Relaxed structures from a DFT study of these cases:
- the reaction Ru(chd)(CO)3 → Ru(chd)(CO)2* + CO (Ru(chd)(CO)3 = tricarbonyl(1,3-cyclohexadiene)ruthenium) on amorphous SiO2 with 4.1 OH per nm²
- the reaction O-H* + Ru(chd)(CO)3 → O-Ru(CO)3(chd·H)* (Ru(chd)(CO)3 = tricarbonyl(1,3-cyclohexadiene)ruthenium) on amorphous SiO2 with 4.1 OH per nm²
- tricarbonyl(1,3-cyclohexadiene)ruthenium adsorbed on amorphous SiO2 with 4.1 OH per nm²

They can include metastable forms and reference structures, such as a clean host or a free molecule. Learned potentials proposed many of the starting structures, and made any amorphous part.

A slab (C9H20O63RuSi29), relaxed in r2SCAN+rVV10 with the first 34 atoms held:
122
Lattice="12.0481 0 0 -0.1842 12.0409 0 0 0 32.5" pbc="T T F"
H 6.495 8.504 6
H 1.397 2.37 6.221
H 5.891 4.253 6.189
H 11.44 11.547 6.236
O 0.269 11.59 6.618
O 0.771 2.226 6.933
O 8.161 3.645 7.092
H 10.634 4.226 7.212
Si 6.606 3.958 7.436
Si 6.571 8.685 7.449
Si 0.771 0.764 7.654
O 7.192 10.182 7.744
H 2.94 4.14 7.884
Si 9.444 3.98 8.027
O 5.941 2.668 8.148
O 7.549 7.546 8.092
O 5.076 8.57 8.086
O 2.237 0.405 8.21
O 6.488 5.182 8.481
O 9.145 0.083 8.704
O 11.695 0.874 8.784
O 9.067 5.368 8.81
O 3.884 10.753 8.875
O 9.703 2.679 8.951
Si 7.654 6.183 8.968
Si 7.948 10.878 9
Si 3.326 0.06 9.346
Si 10.2 1.178 9.301
Si 4.285 9.267 9.312
O 8.806 9.659 9.647
O 2.968 8.441 9.835
O 6.863 11.426 10.101
O 5.329 9.28 10.562
O 2.308 11.819 10.685
Si 3.017 4.297 9.333
O 3 5.893 9.475
O 4.47 1.167 9.663
Si 5.369 2.517 9.676
O 4.391 3.755 9.982
O 1.812 3.595 10.165
O 7.311 6.417 10.534
Si 2.844 7.025 10.584
O 6.531 2.628 10.823
O 10.358 1.088 10.9
Si 9.201 9.464 11.209
O 1.407 6.796 11.307
O 10.701 9.957 11.466
O 11.723 3.286 11.55
O 4.127 7.037 11.592
Si 1.29 3.315 11.673
O 8.995 7.952 11.708
Si 7.12 11.49 11.704
O 9.056 3.182 11.754
Si 10.457 2.356 11.912
Si 4.958 8.411 11.914
O 7.974 0.862 12.031
Si 7.627 2.437 12.01
Si 7.646 7.084 11.96
Si 2.003 0.284 12.137
O 8.195 10.362 12.097
O 1.914 1.912 12.223
O 0.33 11.774 12.346
O 6.404 8.004 12.49
O 1.673 4.571 12.663
O 5.882 11.326 12.733
Si 1.171 6.122 12.77
Si 11.45 10.54 12.77
O 3.969 9.273 12.852
O 7.923 6.054 13.17
O 4.377 3.009 13.259
O 0.295 9.299 13.294
O 2.758 11.64 13.274
O 10.725 1.806 13.4
O 11.707 6.151 13.381
O 7.231 2.757 13.549
O 1.967 7.158 13.755
O 10.378 11.158 13.836
Si 3.376 10.298 13.958
Si 10.363 0.625 14.449
C 4.132 3.128 14.37
Si 1.188 8.47 14.363
Si 5.973 11.286 14.383
H 8.037 10.438 14.602
Si 8.228 6.507 14.714
O 9.675 7.267 14.716
O 8.809 0.865 14.817
Si 11.164 6.676 14.842
Si 7.484 1.822 14.878
O 2.3 9.507 14.89
O 7.131 10.249 14.873
O 4.581 10.708 14.933
O 6.287 0.737 14.956
H 3.816 6.089 15.127
H 7.009 8.373 15.129
O 7.079 7.428 15.346
O 0.121 7.833 15.409
O 8.364 5.171 15.64
O 11.342 0.679 15.727
H 11.686 4.723 15.909
O 11.043 5.446 15.9
H 11.643 1.538 16.036
O 0.627 3.233 15.97
C 1.792 3.265 16.025
H 7.696 3.682 16.034
H 5.949 5.146 16.025
H 9.281 5.054 15.955
C 3.791 5.626 16.109
O 7.475 2.741 16.188
Ru 3.636 3.404 16.209
C 5.026 5.073 16.578
H 1.859 6.38 16.645
C 4.017 1.608 16.803
C 2.843 6.259 17.102
O 4.19 0.579 17.266
H 3.197 7.271 17.33
C 4.93 4.292 17.75
H 5.779 3.726 18.114
C 3.606 4.18 18.293
C 2.739 5.417 18.383
H 1.704 5.121 18.568
H 3.475 3.459 19.094
H 3.049 6.004 19.255

A slab (C9H20O63RuSi29), relaxed in r2SCAN+rVV10 with the first 34 atoms held:
122
Lattice="12.0481 0 0 -0.1842 12.0409 0 0 0 32.5" pbc="T T F"
H 6.495 8.504 6
H 1.397 2.37 6.221
H 5.891 4.253 6.189
H 11.44 11.547 6.236
O 0.269 11.59 6.618
O 0.771 2.226 6.933
O 8.161 3.645 7.092
H 10.634 4.226 7.212
Si 6.606 3.958 7.436
Si 6.571 8.685 7.449
Si 0.771 0.764 7.654
O 7.192 10.182 7.744
H 2.94 4.14 7.884
Si 9.444 3.98 8.027
O 5.941 2.668 8.148
O 7.549 7.546 8.092
O 5.076 8.57 8.086
O 2.237 0.405 8.21
O 6.488 5.182 8.481
O 9.145 0.083 8.704
O 11.695 0.874 8.784
O 9.067 5.368 8.81
O 3.884 10.753 8.875
O 9.703 2.679 8.951
Si 7.654 6.183 8.968
Si 7.948 10.878 9
Si 3.326 0.06 9.346
Si 10.2 1.178 9.301
Si 4.285 9.267 9.312
O 8.806 9.659 9.647
O 2.968 8.441 9.835
O 6.863 11.426 10.101
O 5.329 9.28 10.562
O 2.308 11.819 10.685
Si 3.013 4.293 9.331
O 2.999 5.888 9.477
O 4.471 1.166 9.663
Si 5.368 2.518 9.675
O 4.386 3.752 9.983
O 1.805 3.58 10.15
O 7.319 6.41 10.54
Si 2.845 7.025 10.581
O 6.533 2.636 10.816
O 10.362 1.087 10.9
Si 9.2 9.464 11.209
O 1.404 6.801 11.298
O 10.704 9.949 11.461
O 11.72 3.285 11.558
O 4.124 7.04 11.593
Si 1.287 3.308 11.662
O 8.997 7.953 11.709
Si 7.119 11.494 11.705
O 9.059 3.182 11.758
Si 10.457 2.35 11.918
Si 4.961 8.411 11.914
O 7.976 0.869 12.017
Si 7.626 2.442 12.004
Si 7.652 7.081 11.967
Si 2.001 0.278 12.137
O 8.192 10.364 12.095
O 1.905 1.906 12.22
O 0.334 11.756 12.355
O 6.403 7.996 12.491
O 1.689 4.57 12.635
O 5.884 11.344 12.742
Si 1.187 6.118 12.758
Si 11.446 10.525 12.771
O 3.985 9.276 12.861
O 4.356 3.039 13.198
O 7.939 6.072 13.195
O 0.281 9.281 13.308
O 2.763 11.64 13.27
O 10.724 1.792 13.404
O 11.731 6.134 13.384
O 7.22 2.765 13.538
O 1.988 7.158 13.735
O 10.365 11.142 13.825
Si 3.384 10.304 13.959
C 4.011 3.323 14.252
Si 10.342 0.606 14.442
Si 1.204 8.462 14.358
Si 5.965 11.319 14.395
Si 8.268 6.538 14.733
O 9.728 7.275 14.722
H 8.036 10.515 14.659
O 8.778 0.837 14.776
H 4.128 6.425 14.848
Si 11.203 6.656 14.85
Si 7.481 1.832 14.868
O 2.307 9.507 14.883
O 7.128 10.291 14.892
O 4.575 10.728 14.943
O 6.261 0.774 14.966
H 7.087 8.44 15.137
O 7.149 7.495 15.362
O 0.176 7.797 15.425
H 6.068 4.995 15.497
O 11.284 0.638 15.745
O 8.406 5.206 15.665
O 0.589 3.107 15.765
C 1.73 3.342 15.848
H 11.656 4.639 15.81
C 4.182 5.937 15.813
O 11.089 5.417 15.9
H 11.64 1.483 16.033
H 7.745 3.695 16.027
Ru 3.515 3.856 16.025
H 9.325 5.086 15.975
O 7.538 2.75 16.173
C 5.297 5.149 16.239
H 2.131 6.377 16.435
C 3.073 5.908 16.692
C 4.261 2.375 17.008
O 4.683 1.534 17.653
C 5.754 5.21 17.676
H 6.342 6.124 17.811
H 6.422 4.372 17.877
C 3.246 5.106 17.863
H 2.359 4.936 18.465
C 4.549 5.182 18.629
H 4.616 4.333 19.312
H 4.532 6.081 19.257

A slab (C9H20O63RuSi29), relaxed in r2SCAN+rVV10 with the first 34 atoms held:
122
Lattice="12.0481 0 0 -0.1842 12.0409 0 0 0 32.5" pbc="T T F"
H 6.495 8.504 6
H 1.397 2.37 6.221
H 5.891 4.253 6.189
H 11.44 11.547 6.236
O 0.269 11.59 6.618
O 0.771 2.226 6.933
O 8.161 3.645 7.092
H 10.634 4.226 7.212
Si 6.606 3.958 7.436
Si 6.571 8.685 7.449
Si 0.771 0.764 7.654
O 7.192 10.182 7.744
H 2.94 4.14 7.884
Si 9.444 3.98 8.027
O 5.941 2.668 8.148
O 7.549 7.546 8.092
O 5.076 8.57 8.086
O 2.237 0.405 8.21
O 6.488 5.182 8.481
O 9.145 0.083 8.704
O 11.695 0.874 8.784
O 9.067 5.368 8.81
O 3.884 10.753 8.875
O 9.703 2.679 8.951
Si 7.654 6.183 8.968
Si 7.948 10.878 9
Si 3.326 0.06 9.346
Si 10.2 1.178 9.301
Si 4.285 9.267 9.312
O 8.806 9.659 9.647
O 2.968 8.441 9.835
O 6.863 11.426 10.101
O 5.329 9.28 10.562
O 2.308 11.819 10.685
Si 3.017 4.299 9.327
O 3.021 5.893 9.462
O 4.472 1.162 9.659
Si 5.363 2.513 9.668
O 4.383 3.744 9.992
O 1.801 3.596 10.136
O 7.31 6.426 10.529
Si 2.846 7.022 10.574
O 6.521 2.606 10.818
O 10.336 1.093 10.903
Si 9.195 9.464 11.214
O 1.396 6.794 11.263
O 11.713 3.286 11.514
O 10.674 10.001 11.5
Si 1.279 3.322 11.646
O 4.127 7.032 11.584
O 8.997 7.953 11.713
Si 7.104 11.479 11.705
O 9.028 3.175 11.775
Si 10.447 2.37 11.905
Si 4.961 8.401 11.914
Si 7.604 2.424 12.012
Si 7.654 7.071 11.964
Si 2 0.29 12.135
O 7.955 0.849 12.073
O 8.172 10.348 12.105
O 1.932 1.925 12.196
O 0.322 11.798 12.361
O 6.404 7.982 12.5
O 1.667 4.586 12.618
Si 1.152 6.138 12.735
O 5.86 11.3 12.723
Si 11.417 10.589 12.809
O 3.973 9.264 12.853
O 7.946 6.001 13.128
O 11.696 6.172 13.336
O 2.754 11.633 13.267
O 10.738 1.848 13.395
O 0.225 9.34 13.362
O 7.127 2.75 13.532
H 3.626 3.44 13.645
O 1.953 7.193 13.694
O 10.35 11.25 13.865
Si 3.359 10.283 13.955
Si 1.156 8.463 14.364
H 7.981 10.253 14.411
Si 5.963 11.226 14.371
Si 10.359 0.717 14.483
H 4.44 2.286 14.673
C 3.819 3.183 14.69
Si 8.288 6.309 14.704
O 9.69 7.142 14.742
H 1.649 2.998 14.762
O 7.122 10.193 14.846
O 6.296 0.679 14.944
O 8.837 1.07 14.914
Si 7.411 1.833 14.865
H 5.565 4.514 14.908
Si 11.202 6.584 14.861
O 2.279 9.498 14.88
O 4.561 10.691 14.939
H 6.991 8.076 15.242
C 4.581 4.326 15.33
C 2.507 2.903 15.437
O 7.092 7.129 15.411
O 0.141 7.77 15.417
O 8.622 4.94 15.484
O 11.364 0.765 15.744
H 4.282 6.494 15.665
H 2.489 1.876 15.812
H 8 4.248 15.787
C 3.871 5.496 15.756
O 11.309 5.317 15.857
H 10.44 4.905 15.993
O 7.288 2.795 16.167
H 11.394 1.554 16.288
C 2.652 5.245 16.427
H 6.392 3.049 16.463
C 2.319 3.863 16.591
H 2.077 6.044 16.88
H 1.475 3.656 17.24
Ru 4.284 4.287 17.548
C 4.596 2.439 17.902
C 5.968 5.09 18.016
O 4.706 1.311 18.073
O 6.976 5.548 18.303
C 3.556 4.719 19.268
O 3.106 4.969 20.289

A slab (C9H20O63RuSi29), relaxed in r2SCAN+rVV10 with the first 34 atoms held:
122
Lattice="12.0481 0 0 -0.1842 12.0409 0 0 0 32.5" pbc="T T F"
H 6.495 8.504 6
H 1.397 2.37 6.221
H 5.891 4.253 6.189
H 11.44 11.547 6.236
O 0.269 11.59 6.618
O 0.771 2.226 6.933
O 8.161 3.645 7.092
H 10.634 4.226 7.212
Si 6.606 3.958 7.436
Si 6.571 8.685 7.449
Si 0.771 0.764 7.654
O 7.192 10.182 7.744
H 2.94 4.14 7.884
Si 9.444 3.98 8.027
O 5.941 2.668 8.148
O 7.549 7.546 8.092
O 5.076 8.57 8.086
O 2.237 0.405 8.21
O 6.488 5.182 8.481
O 9.145 0.083 8.704
O 11.695 0.874 8.784
O 9.067 5.368 8.81
O 3.884 10.753 8.875
O 9.703 2.679 8.951
Si 7.654 6.183 8.968
Si 7.948 10.878 9
Si 3.326 0.06 9.346
Si 10.2 1.178 9.301
Si 4.285 9.267 9.312
O 8.806 9.659 9.647
O 2.968 8.441 9.835
O 6.863 11.426 10.101
O 5.329 9.28 10.562
O 2.308 11.819 10.685
Si 3.013 4.295 9.327
O 3.016 5.891 9.459
O 4.473 1.163 9.66
Si 5.366 2.515 9.672
O 4.378 3.743 9.991
O 1.794 3.594 10.136
O 7.318 6.422 10.534
Si 2.848 7.02 10.569
O 6.521 2.624 10.822
O 10.346 1.096 10.902
Si 9.195 9.471 11.214
O 1.397 6.794 11.261
O 11.714 3.286 11.537
O 10.681 9.996 11.493
Si 1.281 3.316 11.648
O 4.128 7.029 11.58
O 8.997 7.959 11.718
Si 7.105 11.487 11.706
O 9.034 3.177 11.791
Si 10.446 2.363 11.916
Si 4.957 8.401 11.911
O 7.96 0.858 12.037
Si 7.601 2.429 12.024
Si 7.653 7.079 11.966
Si 2.007 0.287 12.137
O 8.178 10.358 12.104
O 1.932 1.92 12.195
O 0.333 11.784 12.364
O 6.401 7.989 12.495
O 1.681 4.582 12.616
Si 1.169 6.13 12.728
O 5.867 11.314 12.732
O 3.962 9.263 12.844
Si 11.428 10.574 12.803
O 7.944 6.034 13.157
O 11.711 6.149 13.342
O 0.231 9.313 13.346
O 2.763 11.636 13.27
O 10.742 1.825 13.402
O 7.126 2.74 13.541
O 1.962 7.184 13.692
H 3.529 3.278 13.758
O 10.377 11.217 13.879
Si 3.367 10.284 13.952
Si 1.172 8.458 14.354
Si 5.96 11.253 14.385
Si 10.324 0.695 14.472
H 8.006 10.357 14.479
Si 8.254 6.408 14.722
O 8.765 0.92 14.807
H 1.466 3.049 14.783
C 3.644 3.125 14.836
Si 11.209 6.596 14.843
O 9.706 7.155 14.767
Si 7.402 1.826 14.889
O 2.28 9.502 14.876
O 7.128 10.218 14.854
O 4.57 10.67 14.938
O 6.252 0.698 14.968
H 4.257 2.23 14.955
H 5.392 4.45 15.057
H 7.015 8.251 15.167
C 4.38 4.309 15.423
O 7.1 7.309 15.378
O 0.155 7.765 15.415
C 2.278 2.927 15.511
O 8.396 5.03 15.575
H 4.104 6.488 15.684
O 11.279 0.944 15.753
O 11.164 5.311 15.842
C 3.676 5.498 15.791
H 2.18 1.909 15.894
H 9.291 4.885 15.925
H 11.972 4.825 16.047
H 7.585 3.657 16.097
O 7.335 2.718 16.208
C 2.451 5.291 16.472
H 11.115 0.459 16.563
C 2.094 3.906 16.656
H 1.899 6.12 16.9
H 1.259 3.697 17.324
Ru 4.045 4.344 17.626
C 4.571 2.522 17.882
O 4.834 1.413 17.965
C 5.728 5.139 18.072
O 6.755 5.579 18.319
C 3.32 4.691 19.362
O 2.853 4.879 20.391

A slab (C9H20O63RuSi29), relaxed in r2SCAN+rVV10 with the first 34 atoms held:
122
Lattice="12.0481 0 0 -0.1842 12.0409 0 0 0 32.5" pbc="T T F"
H 6.495 8.504 6
H 1.397 2.37 6.221
H 5.891 4.253 6.189
H 11.44 11.547 6.236
O 0.269 11.59 6.618
O 0.771 2.226 6.933
O 8.161 3.645 7.092
H 10.634 4.226 7.212
Si 6.606 3.958 7.436
Si 6.571 8.685 7.449
Si 0.771 0.764 7.654
O 7.192 10.182 7.744
H 2.94 4.14 7.884
Si 9.444 3.98 8.027
O 5.941 2.668 8.148
O 7.549 7.546 8.092
O 5.076 8.57 8.086
O 2.237 0.405 8.21
O 6.488 5.182 8.481
O 9.145 0.083 8.704
O 11.695 0.874 8.784
O 9.067 5.368 8.81
O 3.884 10.753 8.875
O 9.703 2.679 8.951
Si 7.654 6.183 8.968
Si 7.948 10.878 9
Si 3.326 0.06 9.346
Si 10.2 1.178 9.301
Si 4.285 9.267 9.312
O 8.806 9.659 9.647
O 2.968 8.441 9.835
O 6.863 11.426 10.101
O 5.329 9.28 10.562
O 2.308 11.819 10.685
Si 3.015 4.292 9.331
O 2.997 5.888 9.468
O 4.47 1.166 9.662
Si 5.368 2.516 9.673
O 4.388 3.751 9.985
O 1.811 3.578 10.154
O 7.318 6.414 10.536
Si 2.848 7.022 10.576
O 6.526 2.622 10.82
O 10.356 1.089 10.901
Si 9.2 9.469 11.212
O 1.406 6.8 11.291
O 10.694 9.976 11.488
O 11.733 3.271 11.553
O 4.131 7.033 11.579
Si 1.3 3.305 11.668
O 9.001 7.954 11.707
Si 7.114 11.49 11.705
O 9.05 3.183 11.754
Si 10.452 2.358 11.911
Si 4.962 8.402 11.91
O 7.973 0.861 12.03
Si 7.62 2.435 12.008
Si 7.654 7.082 11.961
Si 2.01 0.279 12.142
O 8.184 10.359 12.099
O 1.951 1.913 12.23
O 0.334 11.779 12.37
O 6.408 7.996 12.488
O 1.689 4.573 12.637
O 5.873 11.328 12.733
Si 1.182 6.121 12.751
Si 11.434 10.558 12.8
O 3.976 9.257 12.858
O 7.944 6.059 13.174
O 0.255 9.306 13.347
O 2.762 11.62 13.272
O 10.709 1.822 13.404
O 4.757 4.458 13.42
O 11.716 6.141 13.356
O 7.194 2.753 13.536
O 1.973 7.161 13.734
O 10.361 11.19 13.858
Si 3.377 10.28 13.961
Si 1.182 8.453 14.369
Si 5.961 11.292 14.385
Si 10.336 0.662 14.468
C 4.323 4.361 14.474
H 8.037 10.48 14.614
Si 8.236 6.509 14.72
O 9.701 7.236 14.743
O 8.779 0.89 14.829
Si 11.183 6.625 14.833
Si 7.442 1.838 14.88
O 2.299 9.488 14.892
O 7.133 10.27 14.874
O 4.578 10.692 14.941
O 6.253 0.745 14.952
H 7.046 8.405 15.11
O 7.099 7.46 15.332
O 0.861 3.192 15.401
O 0.15 7.767 15.424
C 1.924 3.598 15.664
H 11.673 4.594 15.697
O 8.329 5.182 15.662
O 11.295 0.771 15.758
H 11.836 1.562 15.842
O 11.082 5.346 15.839
H 7.59 3.712 16.035
H 9.241 5.011 15.958
H 4.205 7.077 15.989
O 7.4 2.764 16.18
Ru 3.563 4.266 16.246
H 6.084 5.643 16.754
C 4.068 6.346 16.777
C 4.307 2.634 16.944
H 1.891 6.531 16.933
C 5.131 5.523 17.254
C 2.784 6.032 17.288
O 4.68 1.692 17.469
C 2.757 4.93 18.207
H 1.771 4.573 18.494
C 5.207 5.149 18.716
H 5.882 4.299 18.832
C 3.817 4.826 19.282
H 5.663 5.981 19.264
H 3.798 3.823 19.711
H 3.562 5.514 20.096

A slab (C9H20O63RuSi29), relaxed in r2SCAN+rVV10 with the first 34 atoms held:
122
Lattice="12.0481 0 0 -0.1842 12.0409 0 0 0 32.5" pbc="T T F"
H 6.495 8.504 6
H 1.397 2.37 6.221
H 5.891 4.253 6.189
H 11.44 11.547 6.236
O 0.269 11.59 6.618
O 0.771 2.226 6.933
O 8.161 3.645 7.092
H 10.634 4.226 7.212
Si 6.606 3.958 7.436
Si 6.571 8.685 7.449
Si 0.771 0.764 7.654
O 7.192 10.182 7.744
H 2.94 4.14 7.884
Si 9.444 3.98 8.027
O 5.941 2.668 8.148
O 7.549 7.546 8.092
O 5.076 8.57 8.086
O 2.237 0.405 8.21
O 6.488 5.182 8.481
O 9.145 0.083 8.704
O 11.695 0.874 8.784
O 9.067 5.368 8.81
O 3.884 10.753 8.875
O 9.703 2.679 8.951
Si 7.654 6.183 8.968
Si 7.948 10.878 9
Si 3.326 0.06 9.346
Si 10.2 1.178 9.301
Si 4.285 9.267 9.312
O 8.806 9.659 9.647
O 2.968 8.441 9.835
O 6.863 11.426 10.101
O 5.329 9.28 10.562
O 2.308 11.819 10.685
Si 3.01 4.298 9.334
O 2.992 5.893 9.472
O 4.47 1.167 9.663
Si 5.365 2.519 9.671
O 4.383 3.752 9.985
O 1.807 3.594 10.168
O 7.312 6.423 10.531
Si 2.849 7.025 10.585
O 6.526 2.633 10.816
O 10.351 1.089 10.901
Si 9.206 9.464 11.209
O 1.42 6.795 11.321
O 10.704 9.968 11.466
O 11.731 3.265 11.563
O 4.14 7.037 11.576
Si 1.297 3.312 11.682
O 8.998 7.954 11.712
Si 7.12 11.488 11.704
O 9.049 3.176 11.79
Si 10.455 2.348 11.923
Si 4.966 8.404 11.914
O 7.968 0.864 12.02
Si 7.611 2.436 12.01
Si 7.65 7.079 11.96
Si 2.017 0.288 12.14
O 8.202 10.367 12.101
O 1.961 1.92 12.233
O 0.34 11.789 12.35
O 6.413 8.002 12.496
O 1.677 4.566 12.67
O 5.889 11.319 12.741
Si 1.182 6.119 12.783
Si 11.466 10.545 12.766
O 3.977 9.266 12.855
O 7.933 6.024 13.145
O 0.317 9.304 13.276
O 2.774 11.637 13.271
O 10.733 1.788 13.406
O 11.712 6.161 13.376
O 7.141 2.736 13.533
O 4.61 4.993 13.778
O 1.975 7.151 13.774
O 10.403 11.157 13.847
Si 3.38 10.289 13.958
Si 10.326 0.618 14.446
Si 1.195 8.471 14.361
Si 5.976 11.258 14.391
H 8.018 10.348 14.529
Si 8.25 6.417 14.7
O 9.682 7.201 14.712
O 8.767 0.869 14.767
C 4.289 4.671 14.829
Si 11.191 6.669 14.85
Si 7.437 1.815 14.864
O 2.297 9.515 14.891
O 7.127 10.216 14.875
O 4.578 10.695 14.944
O 6.264 0.708 14.98
H 4.002 1.581 15.244
H 1.734 2.663 15.218
H 6.986 8.234 15.16
O 7.094 7.297 15.378
O 0.114 7.859 15.404
O 8.451 5.045 15.558
O 11.246 0.684 15.771
O 11.193 5.43 15.915
H 7.674 3.654 16.048
H 9.327 4.983 15.972
C 3.556 1.994 16.139
C 2.259 2.595 16.168
O 7.441 2.712 16.186
H 11.206 1.469 16.32
Ru 3.829 4.122 16.618
H 11.886 5.473 16.588
C 2.5 5.365 17.103
H 0.999 1.336 17.334
C 4.293 2.1 17.342
H 5.326 1.78 17.395
C 1.386 2.359 17.385
H 0.522 3.032 17.355
C 5.39 4.95 17.359
O 1.579 5.983 17.431
O 6.292 5.4 17.899
C 3.631 2.816 18.396
C 2.172 2.55 18.689
H 2.084 1.659 19.322
H 4.239 3.055 19.264
H 1.767 3.38 19.271

A slab (H12O60Si29), relaxed in r2SCAN+rVV10 with the first 34 atoms held:
101
Lattice="12.0481 0 0 -0.1842 12.0409 0 0 0 32.5" pbc="T T F"
H 6.495 8.504 6
H 1.397 2.37 6.221
H 5.891 4.253 6.189
H 11.44 11.547 6.236
O 0.269 11.59 6.618
O 0.771 2.226 6.933
O 8.161 3.645 7.092
H 10.634 4.226 7.212
Si 6.606 3.958 7.436
Si 6.571 8.685 7.449
Si 0.771 0.764 7.654
O 7.192 10.182 7.744
H 2.94 4.14 7.884
Si 9.444 3.98 8.027
O 5.941 2.668 8.148
O 7.549 7.546 8.092
O 5.076 8.57 8.086
O 2.237 0.405 8.21
O 6.488 5.182 8.481
O 9.145 0.083 8.704
O 11.695 0.874 8.784
O 9.067 5.368 8.81
O 3.884 10.753 8.875
O 9.703 2.679 8.951
Si 7.654 6.183 8.968
Si 7.948 10.878 9
Si 3.326 0.06 9.346
Si 10.2 1.178 9.301
Si 4.285 9.267 9.312
O 8.806 9.659 9.647
O 2.968 8.441 9.835
O 6.863 11.426 10.101
O 5.329 9.28 10.562
O 2.308 11.819 10.685
Si 3.013 4.294 9.331
O 3.01 5.891 9.459
O 4.472 1.164 9.661
Si 5.366 2.515 9.67
O 4.383 3.746 9.988
O 1.805 3.597 10.161
O 7.321 6.42 10.536
Si 2.852 7.02 10.571
O 6.532 2.626 10.807
O 10.349 1.09 10.902
Si 9.2 9.472 11.213
O 1.41 6.785 11.281
O 10.69 9.988 11.491
O 11.73 3.267 11.562
O 4.136 7.027 11.575
Si 1.297 3.308 11.675
O 9 7.959 11.715
Si 7.108 11.489 11.705
O 9.046 3.175 11.784
Si 10.452 2.351 11.924
Si 4.96 8.402 11.91
O 7.959 0.862 12.041
Si 7.608 2.436 12.01
Si 7.653 7.084 11.964
Si 2.016 0.281 12.143
O 8.187 10.365 12.102
O 1.954 1.915 12.221
O 0.341 11.78 12.37
O 6.407 8.001 12.49
O 1.686 4.571 12.653
Si 1.179 6.122 12.747
O 5.867 11.314 12.726
O 3.963 9.256 12.846
Si 11.435 10.567 12.802
O 7.934 6.051 13.169
O 2.773 11.625 13.268
O 10.723 1.806 13.412
O 11.714 6.149 13.351
O 0.239 9.307 13.351
O 7.124 2.766 13.519
O 1.968 7.168 13.722
O 10.373 11.211 13.867
Si 3.375 10.277 13.956
Si 1.18 8.457 14.366
Si 5.956 11.277 14.378
Si 10.293 0.67 14.479
H 8.026 10.424 14.518
Si 8.234 6.466 14.725
O 9.702 7.185 14.747
O 8.741 0.947 14.815
Si 11.197 6.622 14.837
O 6.221 0.732 14.942
Si 7.376 1.857 14.869
O 2.287 9.501 14.883
O 7.139 10.268 14.865
O 4.58 10.669 14.938
H 7.031 8.347 15.135
O 7.111 7.409 15.365
O 0.156 7.767 15.425
O 8.346 5.114 15.627
O 11.207 0.766 15.81
O 11.124 5.343 15.853
H 9.242 4.952 15.959
H 7.529 3.707 16.057
O 7.318 2.761 16.182
H 11.934 4.932 16.16
H 10.862 1.257 16.557

A slab (H12O60Si29), relaxed in r2SCAN+rVV10 with the first 34 atoms held:
101
Lattice="12.0481 0 0 -0.1842 12.0409 0 0 0 32.5" pbc="T T F"
H 6.495 8.504 6
H 1.397 2.37 6.221
H 5.891 4.253 6.189
H 11.44 11.547 6.236
O 0.269 11.591 6.618
O 0.771 2.226 6.933
O 8.161 3.645 7.092
H 10.633 4.226 7.212
Si 6.606 3.958 7.436
Si 6.571 8.685 7.449
Si 0.771 0.764 7.654
O 7.192 10.182 7.744
H 2.94 4.14 7.884
Si 9.444 3.98 8.027
O 5.941 2.668 8.148
O 7.549 7.546 8.092
O 5.076 8.57 8.086
O 2.237 0.405 8.21
O 6.488 5.182 8.481
O 9.145 0.083 8.704
O 11.695 0.874 8.784
O 9.067 5.368 8.81
O 3.884 10.753 8.875
O 9.703 2.679 8.951
Si 7.654 6.183 8.968
Si 7.948 10.878 9.001
Si 3.326 0.06 9.347
Si 10.2 1.178 9.301
Si 4.285 9.267 9.312
O 8.806 9.659 9.647
O 2.968 8.441 9.835
O 6.863 11.426 10.101
O 5.329 9.28 10.562
O 2.308 11.819 10.685
Si 3.016 4.297 9.33
O 3.01 5.892 9.463
O 4.47 1.166 9.661
Si 5.364 2.517 9.666
O 4.388 3.752 9.986
O 1.813 3.587 10.155
O 7.328 6.398 10.546
Si 2.844 7.021 10.575
O 6.532 2.632 10.8
O 10.359 1.095 10.9
Si 9.194 9.472 11.217
O 1.404 6.786 11.284
O 11.737 3.281 11.546
O 10.686 9.976 11.503
O 4.127 7.035 11.582
O 9.057 3.195 11.747
Si 1.304 3.311 11.671
O 8.994 7.957 11.714
Si 7.114 11.5 11.705
Si 10.461 2.369 11.904
Si 4.956 8.406 11.911
O 7.981 0.873 12.013
Si 7.627 2.444 11.982
Si 7.65 7.083 11.967
Si 2.006 0.279 12.14
O 8.176 10.363 12.102
O 1.945 1.912 12.221
O 0.332 11.774 12.361
O 6.404 8 12.48
O 1.698 4.571 12.644
O 5.872 11.372 12.737
Si 1.178 6.118 12.753
Si 11.443 10.552 12.808
O 3.986 9.272 12.861
O 7.92 6.092 13.223
O 2.756 11.621 13.27
O 10.714 1.832 13.398
O 11.715 6.148 13.351
O 0.255 9.302 13.359
O 7.172 2.778 13.5
O 1.979 7.164 13.718
O 10.386 11.199 13.876
Si 3.371 10.284 13.965
Si 1.185 8.439 14.378
Si 5.939 11.352 14.388
Si 10.33 0.671 14.454
Si 8.203 6.648 14.734
O 9.714 7.235 14.737
H 8.039 10.646 14.698
O 8.758 0.887 14.771
Si 7.444 1.866 14.841
Si 11.191 6.592 14.847
O 2.299 9.486 14.891
O 7.137 10.367 14.894
O 4.57 10.724 14.939
O 6.231 0.805 14.965
H 7.115 8.639 15.111
O 7.143 7.686 15.324
O 0.161 7.74 15.426
O 11.266 0.77 15.765
O 11.172 5.295 15.816
O 8.142 5.388 15.804
H 7.712 3.753 15.926
O 7.52 2.818 16.122
H 11.403 1.626 16.174
H 10.307 5.057 16.165
H 7.687 5.667 16.608
